Relaxed structures from a DFT study of H at the coincidence interface of Rh(111) with TiN(001)

They can include metastable forms and reference structures, such as a clean host or a free molecule. Learned potentials proposed many of the starting structures, and made any amorphous part.

A periodic cell (HN44Rh96Ti44), relaxed in r2SCAN with the first 38 atoms held:
185
Lattice="-2.6874 9.3093 0 -10.7495 0 0 0.4083 1.3822 21.9983" pbc="T T T"
N -6.881 10.196 18.382
Ti -6.222 1.343 18.542
N -8.317 1.757 18.542
N -1.761 2.547 18.546
Ti -3.831 2.932 18.534
N -5.904 3.469 18.491
Ti -7.936 3.831 18.547
N -10.029 4.297 18.529
N -3.457 5.067 18.523
Ti -5.543 5.539 18.524
N -7.606 6.022 18.494
N -11.761 6.814 18.474
N -5.158 7.612 18.507
Ti -7.256 8.15 18.543
N -9.307 8.539 18.509
Ti -4.852 9.744 18.547
Ti -10.439 2.173 18.62
Ti -1.404 4.754 18.635
Ti -9.648 6.369 18.592
Ti -3.11 7.27 18.577
Ti -11.348 8.917 18.623
N -2.752 9.334 18.558
Rh -2.211 2.111 20.636
Rh -3.568 4.478 20.612
Rh -7.611 6.613 20.608
Rh -4.902 6.829 20.635
Rh -8.946 8.991 20.632
Rh -7.676 2.021 20.659
Rh -6.253 4.283 20.658
Rh -3.489 9.085 20.696
Rh -4.891 2.052 20.825
Rh -9.053 4.38 20.77
Rh -6.227 9.084 20.819
Rh -2.175 6.724 20.885
Rh -10.283 2.064 21.022
Rh -0.878 4.394 21.004
Rh -10.323 6.718 20.964
Rh -11.631 9.037 21.001
Rh -6.68 4.53 0.898
Rh -8.037 6.853 0.939
Rh -8.039 2.213 0.955
Rh -5.334 2.226 0.956
Rh -2.675 2.228 1.024
Rh -9.356 4.551 1.042
Rh -4.007 4.579 0.958
Rh -5.33 6.9 0.972
Rh -9.392 9.182 0.956
Rh -6.678 9.216 0.985
Rh -1.293 4.542 1.15
Rh -10.688 6.892 1.116
Rh -2.647 6.867 1.101
Rh -12.028 9.217 1.14
Rh -4.006 9.196 1.055
Rh -10.688 2.223 1.153
Rh -5.348 3.768 3.132
Rh -6.687 6.086 3.144
Rh -6.677 1.444 3.173
Rh -4.016 1.44 3.168
Rh -1.317 1.438 3.229
Rh -8.003 3.771 3.186
Rh -2.676 3.767 3.213
Rh -9.338 6.099 3.239
Rh -4.019 6.095 3.19
Rh -8.029 8.418 3.175
Rh -5.359 8.421 3.183
Rh -2.642 8.42 3.241
Rh -9.329 1.449 3.274
Rh -10.679 3.775 3.273
Rh -12.035 6.098 3.264
Rh -10.678 8.429 3.27
Rh -10.693 0.667 5.397
Rh -5.36 0.658 5.399
Rh -2.661 0.654 5.361
Rh -6.692 2.982 5.415
Rh -4.019 2.985 5.361
Rh -1.295 2.99 5.376
Rh -8.022 5.314 5.442
Rh -5.363 5.313 5.356
Rh -2.644 5.311 5.364
Rh -6.705 7.644 5.367
Rh -3.991 7.637 5.359
Rh -12.028 7.656 5.434
Rh -8.002 0.665 5.478
Rh -9.34 2.999 5.458
Rh -10.683 5.333 5.457
Rh -9.355 7.648 5.492
Rh -2.648 2.211 7.496
Rh -3.996 4.547 7.493
Rh -1.303 4.533 7.533
Rh -2.643 6.849 7.521
Rh -5.323 6.862 7.492
Rh -6.697 9.22 7.536
Rh -3.979 9.184 7.508
Rh -10.709 2.216 7.553
Rh -5.35 2.203 7.575
Rh -6.686 4.516 7.603
Rh -12.051 9.198 7.61
Rh -7.992 2.22 7.725
Rh -9.343 4.55 7.713
Rh -8.046 6.843 7.675
Rh -10.704 6.889 7.704
Rh -9.36 9.191 7.778
H -6.666 7.624 8.715
Rh -1.296 1.424 9.725
Rh -3.948 1.456 9.71
Rh -2.646 3.749 9.707
Rh -5.277 3.754 9.731
Rh -3.995 6.069 9.693
Rh -5.301 8.43 9.733
Rh -2.68 8.392 9.747
Rh -9.435 1.421 9.781
Rh -10.785 3.731 9.752
Rh -6.609 6.025 9.833
Rh -12.127 6.051 9.762
Rh -10.8 8.45 10.035
Rh -6.636 1.412 10.082
Rh -8.05 3.746 10.093
Rh -9.44 6.094 10.103
Rh -7.956 8.384 10.059
Ti -1.742 2.624 11.992
Ti -3.439 5.077 11.969
Ti -5.118 7.574 12.045
Ti -4.14 0.845 12.079
Ti -8.38 1.754 12.114
Ti -5.883 3.429 12.105
Ti -10.088 4.269 12.103
Ti -7.619 5.974 12.136
Ti -11.813 6.851 12.094
Ti -2.754 9.445 12.061
N -6.28 1.334 12.195
N -7.981 3.854 12.212
N -9.687 6.374 12.207
N -7.262 8.085 12.181
Ti -9.345 8.531 12.186
N -11.391 8.92 12.182
N -10.434 2.185 12.325
N -3.813 3 12.312
N -1.388 4.702 12.337
N -5.52 5.527 12.284
N -3.09 7.229 12.304
N -4.795 9.784 12.294
N -6.875 10.198 14.249
Ti -6.275 1.333 14.296
N -8.349 1.739 14.278
Ti -10.432 2.172 14.334
N -1.745 2.584 14.318
Ti -3.802 3 14.288
N -5.9 3.43 14.27
Ti -7.987 3.854 14.314
N -10.061 4.282 14.293
Ti -1.389 4.717 14.308
N -3.453 5.118 14.314
Ti -5.523 5.539 14.299
N -7.614 5.97 14.269
Ti -9.699 6.378 14.308
N -11.767 6.82 14.279
Ti -3.093 7.242 14.299
N -5.166 7.657 14.269
Ti -7.241 8.086 14.292
N -9.328 8.511 14.27
Ti -11.414 8.928 14.32
N -2.723 9.355 14.288
Ti -4.782 9.769 14.29
N -6.27 1.326 16.416
Ti -8.349 1.736 16.414
Ti -1.742 2.581 16.448
N -3.819 3.004 16.437
Ti -5.901 3.45 16.388
N -7.978 3.861 16.434
Ti -10.054 4.277 16.442
Ti -3.445 5.105 16.447
N -5.529 5.544 16.436
Ti -7.615 6.002 16.392
N -9.686 6.401 16.437
Ti -11.764 6.819 16.435
Ti -5.16 7.636 16.403
N -7.242 8.09 16.417
Ti -9.324 8.527 16.38
Ti -2.723 9.354 16.436
N -4.796 9.767 16.441
Ti -6.87 10.188 16.363
N -10.419 2.159 16.484
N -1.377 4.69 16.481
N -3.088 7.23 16.46
N -11.399 8.939 16.454

A periodic cell (HN44Rh96Ti44), relaxed in r2SCAN with the first 38 atoms held:
185
Lattice="-2.6874 9.3093 0 -10.7495 0 0 0.4083 1.3822 21.9983" pbc="T T T"
N -6.881 10.196 18.382
Ti -6.222 1.343 18.542
N -8.317 1.757 18.542
N -1.761 2.547 18.546
Ti -3.831 2.932 18.534
N -5.904 3.469 18.491
Ti -7.936 3.831 18.547
N -10.029 4.297 18.529
N -3.457 5.067 18.523
Ti -5.543 5.539 18.524
N -7.606 6.022 18.494
N -11.761 6.814 18.474
N -5.158 7.612 18.507
Ti -7.256 8.15 18.543
N -9.307 8.539 18.509
Ti -4.852 9.744 18.547
Ti -10.439 2.173 18.62
Ti -1.404 4.754 18.635
Ti -9.648 6.369 18.592
Ti -3.11 7.27 18.577
Ti -11.348 8.917 18.623
N -2.752 9.334 18.558
Rh -2.211 2.111 20.636
Rh -3.568 4.478 20.612
Rh -7.611 6.613 20.608
Rh -4.902 6.829 20.635
Rh -8.946 8.991 20.632
Rh -7.676 2.021 20.659
Rh -6.253 4.283 20.658
Rh -3.489 9.085 20.696
Rh -4.891 2.052 20.825
Rh -9.053 4.38 20.77
Rh -6.227 9.084 20.819
Rh -2.175 6.724 20.885
Rh -10.283 2.064 21.022
Rh -0.878 4.394 21.004
Rh -10.323 6.718 20.964
Rh -11.631 9.037 21.001
Rh -6.702 4.512 0.897
Rh -8.06 6.835 0.934
Rh -8.063 2.195 0.958
Rh -5.359 2.207 0.962
Rh -2.695 2.213 1.023
Rh -9.381 4.534 1.049
Rh -4.028 4.563 0.957
Rh -5.353 6.882 0.975
Rh -9.416 9.165 0.951
Rh -6.702 9.199 0.989
Rh -10.713 6.876 1.126
Rh -2.668 6.853 1.102
Rh -4.027 9.182 1.052
Rh -10.713 2.207 1.16
Rh -1.315 4.528 1.153
Rh -12.054 9.2 1.15
Rh -5.381 3.743 3.132
Rh -6.721 6.062 3.141
Rh -6.714 1.417 3.176
Rh -4.047 1.415 3.171
Rh -1.349 1.413 3.235
Rh -8.039 3.746 3.19
Rh -2.707 3.746 3.218
Rh -9.374 6.075 3.246
Rh -4.052 6.071 3.192
Rh -8.064 8.392 3.172
Rh -5.391 8.396 3.184
Rh -9.366 1.425 3.285
Rh -10.714 3.751 3.283
Rh -12.069 6.075 3.274
Rh -10.715 8.405 3.28
Rh -2.678 8.396 3.251
Rh -5.406 0.627 5.387
Rh -2.704 0.624 5.362
Rh 0.011 0.635 5.412
Rh -6.739 2.953 5.41
Rh -4.061 2.956 5.36
Rh -1.339 2.957 5.391
Rh -8.07 5.285 5.441
Rh -5.406 5.281 5.353
Rh -2.685 5.283 5.376
Rh -6.751 7.611 5.366
Rh -4.031 7.601 5.37
Rh -8.049 0.634 5.492
Rh -9.389 2.964 5.477
Rh -10.731 5.299 5.472
Rh -12.076 7.623 5.456
Rh -9.403 7.615 5.497
Rh -2.71 2.173 7.506
Rh -4.052 4.506 7.493
Rh -5.405 6.832 7.494
Rh -4.073 9.129 7.517
Rh -6.758 9.16 7.522
Rh -10.767 2.185 7.58
Rh -5.406 2.166 7.556
Rh -6.739 4.489 7.588
Rh -1.357 4.489 7.553
Rh -2.697 6.806 7.552
Rh -12.082 9.146 7.631
Rh -8.037 2.184 7.739
Rh -9.392 4.515 7.725
Rh -10.752 6.846 7.718
Rh -8.077 6.821 7.677
Rh -9.398 9.149 7.783
H -2.759 9.587 8.819
Rh -4.036 1.392 9.677
Rh -5.349 3.713 9.722
Rh -2.712 3.693 9.726
Rh -4.083 6.006 9.687
Rh -5.421 8.352 9.67
Rh -9.476 1.394 9.834
Rh -1.4 1.377 9.818
Rh -10.847 3.692 9.775
Rh -6.689 6.011 9.771
Rh -1.432 5.986 9.778
Rh -7.997 8.327 10.006
Rh -2.78 8.262 9.98
Rh -6.695 1.37 10.077
Rh -8.106 3.709 10.091
Rh -9.482 6.061 10.097
Rh -10.848 8.403 10.061
Ti -3.426 5.096 11.978
Ti -5.099 7.604 11.997
Ti -4.118 0.863 12.069
Ti -8.354 1.773 12.138
Ti -1.717 2.669 12.063
Ti -5.866 3.433 12.096
Ti -10.06 4.275 12.114
Ti -7.597 5.987 12.114
Ti -11.783 6.851 12.104
N -6.256 1.34 12.191
N -7.958 3.869 12.211
N -9.664 6.38 12.204
N -3.064 7.266 12.244
N -7.235 8.093 12.169
Ti -9.322 8.554 12.169
N -11.359 8.934 12.192
Ti -2.729 9.493 12.164
N -10.405 2.204 12.327
N -3.796 3.019 12.302
N -1.37 4.727 12.332
N -5.5 5.544 12.29
N -4.772 9.813 12.271
N -4.174 0.903 14.243
Ti -6.254 1.337 14.298
N -8.329 1.751 14.285
N -1.733 2.602 14.312
Ti -3.797 3.021 14.29
N -5.886 3.443 14.27
Ti -7.965 3.869 14.317
N -10.044 4.296 14.294
Ti -1.376 4.741 14.315
N -3.44 5.136 14.303
Ti -5.51 5.561 14.287
N -7.598 5.981 14.265
Ti -9.679 6.388 14.305
N -11.754 6.834 14.275
Ti -3.085 7.256 14.292
N -5.15 7.673 14.261
Ti -7.224 8.093 14.284
N -9.308 8.519 14.265
Ti -11.389 8.929 14.319
N -2.709 9.373 14.291
Ti -4.782 9.785 14.296
Ti -10.414 2.195 14.354
N -6.262 1.332 16.417
Ti -8.339 1.741 16.413
Ti -1.739 2.591 16.441
N -3.814 3.011 16.436
Ti -5.893 3.456 16.387
N -7.969 3.868 16.435
Ti -10.045 4.283 16.441
Ti -3.44 5.115 16.443
N -5.522 5.552 16.434
Ti -7.606 6.01 16.393
N -9.678 6.408 16.436
Ti -11.755 6.824 16.434
N -3.082 7.237 16.447
Ti -5.154 7.643 16.402
N -7.234 8.095 16.415
Ti -9.314 8.533 16.381
Ti -2.718 9.361 16.424
N -4.791 9.773 16.437
Ti -6.862 10.193 16.359
N -10.411 2.167 16.486
N -1.371 4.699 16.479
N -11.391 8.944 16.453

A periodic cell (HN44Rh96Ti44), relaxed in r2SCAN with the first 38 atoms held:
185
Lattice="-2.6874 9.3093 0 -10.7495 0 0 0.4083 1.3822 21.9983" pbc="T T T"
N -6.881 10.196 18.382
Ti -6.222 1.343 18.542
N -8.317 1.757 18.542
N -1.761 2.547 18.546
Ti -3.831 2.932 18.534
N -5.904 3.469 18.491
Ti -7.936 3.831 18.547
N -10.029 4.297 18.529
N -3.457 5.067 18.523
Ti -5.543 5.539 18.524
N -7.606 6.022 18.494
N -11.761 6.814 18.474
N -5.158 7.612 18.507
Ti -7.256 8.15 18.543
N -9.307 8.539 18.509
Ti -4.852 9.744 18.547
Ti -10.439 2.173 18.62
Ti -1.404 4.754 18.635
Ti -9.648 6.369 18.592
Ti -3.11 7.27 18.577
Ti -11.348 8.917 18.623
N -2.752 9.334 18.558
Rh -2.211 2.111 20.636
Rh -3.568 4.478 20.612
Rh -7.611 6.613 20.608
Rh -4.902 6.829 20.635
Rh -8.946 8.991 20.632
Rh -7.676 2.021 20.659
Rh -6.253 4.283 20.658
Rh -3.489 9.085 20.696
Rh -4.891 2.052 20.825
Rh -9.053 4.38 20.77
Rh -6.227 9.084 20.819
Rh -2.175 6.724 20.885
Rh -10.283 2.064 21.022
Rh -0.878 4.394 21.004
Rh -10.323 6.718 20.964
Rh -11.631 9.037 21.001
Rh -6.689 4.53 0.897
Rh -8.048 6.854 0.938
Rh -8.049 2.213 0.956
Rh -5.345 2.226 0.957
Rh -2.687 2.229 1.021
Rh -9.366 4.552 1.04
Rh -4.017 4.58 0.956
Rh -5.341 6.901 0.969
Rh -9.403 9.183 0.953
Rh -6.69 9.216 0.986
Rh -1.304 4.544 1.148
Rh -10.7 6.893 1.117
Rh -2.661 6.87 1.096
Rh -12.039 9.214 1.139
Rh -4.018 9.199 1.053
Rh -10.699 2.223 1.153
Rh -5.364 3.769 3.129
Rh -6.703 6.088 3.14
Rh -6.692 1.443 3.173
Rh -4.032 1.441 3.168
Rh -1.335 1.44 3.228
Rh -8.018 3.77 3.181
Rh -2.693 3.77 3.211
Rh -9.356 6.103 3.234
Rh -4.036 6.098 3.188
Rh -8.046 8.419 3.175
Rh -5.376 8.423 3.182
Rh -2.661 8.423 3.241
Rh -9.346 1.448 3.271
Rh -10.698 3.775 3.268
Rh -12.055 6.102 3.26
Rh -10.695 8.432 3.27
Rh -10.717 0.667 5.399
Rh -5.381 0.66 5.398
Rh -2.685 0.655 5.36
Rh -9.363 2.989 5.442
Rh -6.713 2.984 5.416
Rh -4.04 2.988 5.358
Rh -1.319 2.993 5.376
Rh -10.714 5.339 5.441
Rh -8.038 5.321 5.422
Rh -5.382 5.318 5.353
Rh -2.668 5.317 5.363
Rh -6.728 7.647 5.373
Rh -4.015 7.639 5.361
Rh -12.052 7.661 5.435
Rh -8.022 0.664 5.478
Rh -9.377 7.649 5.496
Rh -2.674 2.212 7.496
Rh -1.336 4.542 7.534
Rh -4.024 4.553 7.489
Rh -5.376 6.881 7.498
Rh -2.673 6.857 7.523
Rh -6.723 9.202 7.541
Rh -4.016 9.183 7.511
Rh -10.736 2.213 7.555
Rh -5.371 2.207 7.569
Rh -9.38 4.545 7.587
Rh -6.705 4.532 7.598
Rh -12.077 9.203 7.617
Rh -8.008 2.214 7.726
Rh -10.731 6.898 7.705
Rh -8.047 6.866 7.691
Rh -9.373 9.187 7.782
H -9.308 4.627 9.341
Rh -3.974 1.447 9.696
Rh -1.328 1.42 9.732
Rh -5.299 3.762 9.723
Rh -2.683 3.759 9.704
Rh -4.038 6.082 9.688
Rh -5.352 8.411 9.681
Rh -9.463 1.428 9.786
Rh -10.856 3.715 9.79
Rh -6.64 6.067 9.781
Rh -1.419 6.063 9.763
Rh -2.724 8.4 9.763
Rh -7.936 8.383 10.024
Rh -10.842 8.467 10.043
Rh -6.645 1.404 10.08
Rh -7.999 3.721 10.134
Rh -9.456 6.188 10.147
Ti -1.733 2.634 12.001
Ti -3.432 5.087 11.969
Ti -5.107 7.58 12.012
Ti -4.128 0.841 12.082
Ti -8.372 1.752 12.126
Ti -5.867 3.424 12.117
Ti -10.078 4.267 12.128
Ti -7.593 5.969 12.143
Ti -11.806 6.846 12.096
Ti -2.743 9.448 12.078
N -6.27 1.33 12.195
N -7.972 3.857 12.234
N -9.678 6.375 12.229
N -7.247 8.084 12.172
Ti -9.331 8.536 12.175
N -11.382 8.92 12.183
N -10.424 2.184 12.327
N -3.805 3.002 12.311
N -1.383 4.708 12.342
N -5.51 5.524 12.298
N -3.081 7.229 12.308
N -4.784 9.781 12.287
N -6.867 10.198 14.247
Ti -6.266 1.328 14.299
N -8.341 1.739 14.282
Ti -10.427 2.172 14.34
N -1.739 2.585 14.317
Ti -3.793 3.001 14.29
N -5.891 3.429 14.275
Ti -7.975 3.854 14.318
N -10.055 4.282 14.296
Ti -1.384 4.722 14.315
N -3.447 5.119 14.318
Ti -5.512 5.544 14.302
N -7.604 5.972 14.273
Ti -9.69 6.385 14.308
N -11.762 6.821 14.283
Ti -3.091 7.245 14.299
N -5.158 7.659 14.271
Ti -7.23 8.087 14.292
N -9.319 8.512 14.267
Ti -11.405 8.925 14.321
N -2.716 9.357 14.29
Ti -4.778 9.768 14.291
N -6.266 1.326 16.418
Ti -8.345 1.734 16.416
Ti -1.739 2.581 16.448
N -3.816 3.004 16.438
Ti -5.896 3.449 16.39
N -7.974 3.861 16.436
Ti -10.05 4.277 16.443
Ti -3.441 5.107 16.449
N -5.525 5.545 16.439
Ti -7.611 6.005 16.394
N -9.682 6.402 16.438
Ti -11.76 6.821 16.438
Ti -5.157 7.637 16.407
N -7.238 8.09 16.418
Ti -9.319 8.529 16.381
Ti -2.72 9.355 16.435
N -4.793 9.767 16.441
Ti -6.865 10.188 16.361
N -10.415 2.16 16.485
N -1.373 4.691 16.483
N -3.084 7.231 16.461
N -11.396 8.939 16.455

A periodic cell (HN44Rh96Ti44), relaxed in r2SCAN with the first 38 atoms held:
185
Lattice="-2.6874 9.3093 0 -10.7495 0 0 0.4083 1.3822 21.9983" pbc="T T T"
N -6.881 10.196 18.382
Ti -6.222 1.343 18.542
N -8.317 1.757 18.542
N -1.761 2.547 18.546
Ti -3.831 2.932 18.534
N -5.904 3.469 18.491
Ti -7.936 3.831 18.547
N -10.029 4.297 18.529
N -3.457 5.067 18.523
Ti -5.543 5.539 18.524
N -7.606 6.022 18.494
N -11.761 6.814 18.474
N -5.158 7.612 18.507
Ti -7.256 8.15 18.543
N -9.307 8.539 18.509
Ti -4.852 9.744 18.547
Ti -10.439 2.173 18.62
Ti -1.404 4.754 18.635
Ti -9.648 6.369 18.592
Ti -3.11 7.27 18.577
Ti -11.348 8.917 18.623
N -2.752 9.334 18.558
Rh -2.211 2.111 20.636
Rh -3.568 4.478 20.612
Rh -7.611 6.613 20.608
Rh -4.902 6.829 20.635
Rh -8.946 8.991 20.632
Rh -7.676 2.021 20.659
Rh -6.253 4.283 20.658
Rh -3.489 9.085 20.696
Rh -4.891 2.052 20.825
Rh -9.053 4.38 20.77
Rh -6.227 9.084 20.819
Rh -2.175 6.724 20.885
Rh -10.283 2.064 21.022
Rh -0.878 4.394 21.004
Rh -10.323 6.718 20.964
Rh -11.631 9.037 21.001
Rh -6.689 4.529 0.896
Rh -8.047 6.853 0.938
Rh -8.049 2.213 0.956
Rh -5.344 2.225 0.957
Rh -2.685 2.229 1.022
Rh -9.366 4.551 1.043
Rh -4.017 4.58 0.956
Rh -5.34 6.9 0.972
Rh -9.403 9.182 0.953
Rh -6.689 9.215 0.986
Rh -1.302 4.543 1.149
Rh -10.699 6.892 1.119
Rh -2.657 6.868 1.1
Rh -12.039 9.216 1.143
Rh -4.016 9.198 1.054
Rh -10.698 2.223 1.154
Rh -5.364 3.77 3.13
Rh -6.703 6.087 3.142
Rh -6.693 1.443 3.172
Rh -4.031 1.441 3.167
Rh -1.33 1.439 3.23
Rh -8.018 3.771 3.187
Rh -2.69 3.77 3.213
Rh -9.354 6.101 3.241
Rh -4.034 6.096 3.19
Rh -8.045 8.418 3.174
Rh -5.374 8.421 3.183
Rh -2.658 8.421 3.244
Rh -9.345 1.45 3.276
Rh -10.693 3.777 3.273
Rh -12.05 6.1 3.266
Rh -10.695 8.431 3.272
Rh -10.713 0.67 5.402
Rh -5.381 0.663 5.394
Rh -2.683 0.656 5.354
Rh -6.716 2.987 5.411
Rh -4.042 2.989 5.357
Rh -1.311 2.992 5.377
Rh -8.045 5.318 5.441
Rh -5.384 5.316 5.353
Rh -2.663 5.314 5.366
Rh -6.727 7.646 5.372
Rh -4.013 7.636 5.361
Rh -12.048 7.657 5.439
Rh -8.022 0.666 5.483
Rh -9.36 3.001 5.46
Rh -10.704 5.335 5.458
Rh -9.377 7.65 5.492
Rh -2.676 2.242 7.484
Rh -1.325 4.538 7.537
Rh -4.023 4.552 7.493
Rh -5.375 6.868 7.494
Rh -2.669 6.85 7.525
Rh -6.742 9.189 7.532
Rh -3.994 9.169 7.506
Rh -10.724 2.221 7.559
Rh -5.385 2.213 7.562
Rh -6.713 4.529 7.599
Rh -12.074 9.197 7.618
Rh -8.014 2.222 7.729
Rh -9.366 4.557 7.715
Rh -10.724 6.889 7.703
Rh -8.051 6.859 7.683
Rh -9.376 9.189 7.778
H -2.663 0.725 8.688
Rh -4.016 1.472 9.733
Rh -5.313 3.766 9.729
Rh -2.673 3.762 9.716
Rh -4.037 6.076 9.69
Rh -5.358 8.364 9.706
Rh -9.455 1.418 9.785
Rh -1.296 1.43 9.782
Rh -10.81 3.737 9.755
Rh -6.658 6.059 9.777
Rh -1.405 6.051 9.766
Rh -2.706 8.385 9.771
Rh -10.822 8.449 10.037
Rh -7.972 8.364 10.018
Rh -6.666 1.413 10.079
Rh -8.073 3.749 10.095
Rh -9.453 6.1 10.097
Ti -1.733 2.642 12.021
Ti -3.434 5.084 11.967
Ti -5.109 7.573 12.037
Ti -4.122 0.833 12.086
Ti -8.375 1.756 12.118
Ti -5.869 3.419 12.102
Ti -10.075 4.269 12.104
Ti -7.601 5.97 12.12
Ti -11.805 6.847 12.095
Ti -2.745 9.448 12.071
N -6.272 1.328 12.193
N -7.97 3.855 12.21
N -9.676 6.372 12.204
N -7.248 8.081 12.174
Ti -9.333 8.533 12.169
N -11.381 8.919 12.181
N -10.422 2.189 12.332
N -3.802 3.005 12.311
N -1.381 4.708 12.338
N -5.508 5.522 12.3
N -3.081 7.23 12.306
N -4.785 9.778 12.29
N -6.869 10.197 14.248
Ti -6.269 1.328 14.293
N -8.341 1.739 14.279
Ti -10.424 2.172 14.338
N -1.739 2.585 14.315
Ti -3.798 3.001 14.29
N -5.893 3.428 14.271
Ti -7.978 3.857 14.314
N -10.053 4.284 14.293
Ti -1.382 4.722 14.312
N -3.446 5.118 14.318
Ti -5.516 5.539 14.298
N -7.606 5.969 14.267
Ti -9.689 6.38 14.303
N -11.76 6.82 14.28
Ti -3.088 7.244 14.3
N -5.159 7.657 14.271
Ti -7.235 8.081 14.29
N -9.32 8.51 14.264
Ti -11.405 8.925 14.318
N -2.716 9.357 14.289
Ti -4.776 9.768 14.294
N -6.267 1.326 16.416
Ti -8.345 1.735 16.414
Ti -1.739 2.582 16.446
N -3.817 3.004 16.438
Ti -5.897 3.449 16.389
N -7.974 3.861 16.434
Ti -10.049 4.277 16.441
Ti -3.442 5.107 16.448
N -5.526 5.544 16.438
Ti -7.612 6.003 16.393
N -9.682 6.401 16.436
Ti -11.759 6.819 16.436
Ti -5.158 7.637 16.404
N -7.239 8.089 16.417
Ti -9.32 8.527 16.379
Ti -2.72 9.354 16.436
N -4.793 9.767 16.441
Ti -6.867 10.186 16.361
N -10.415 2.16 16.485
N -1.373 4.691 16.481
N -3.085 7.23 16.46
N -11.395 8.939 16.453
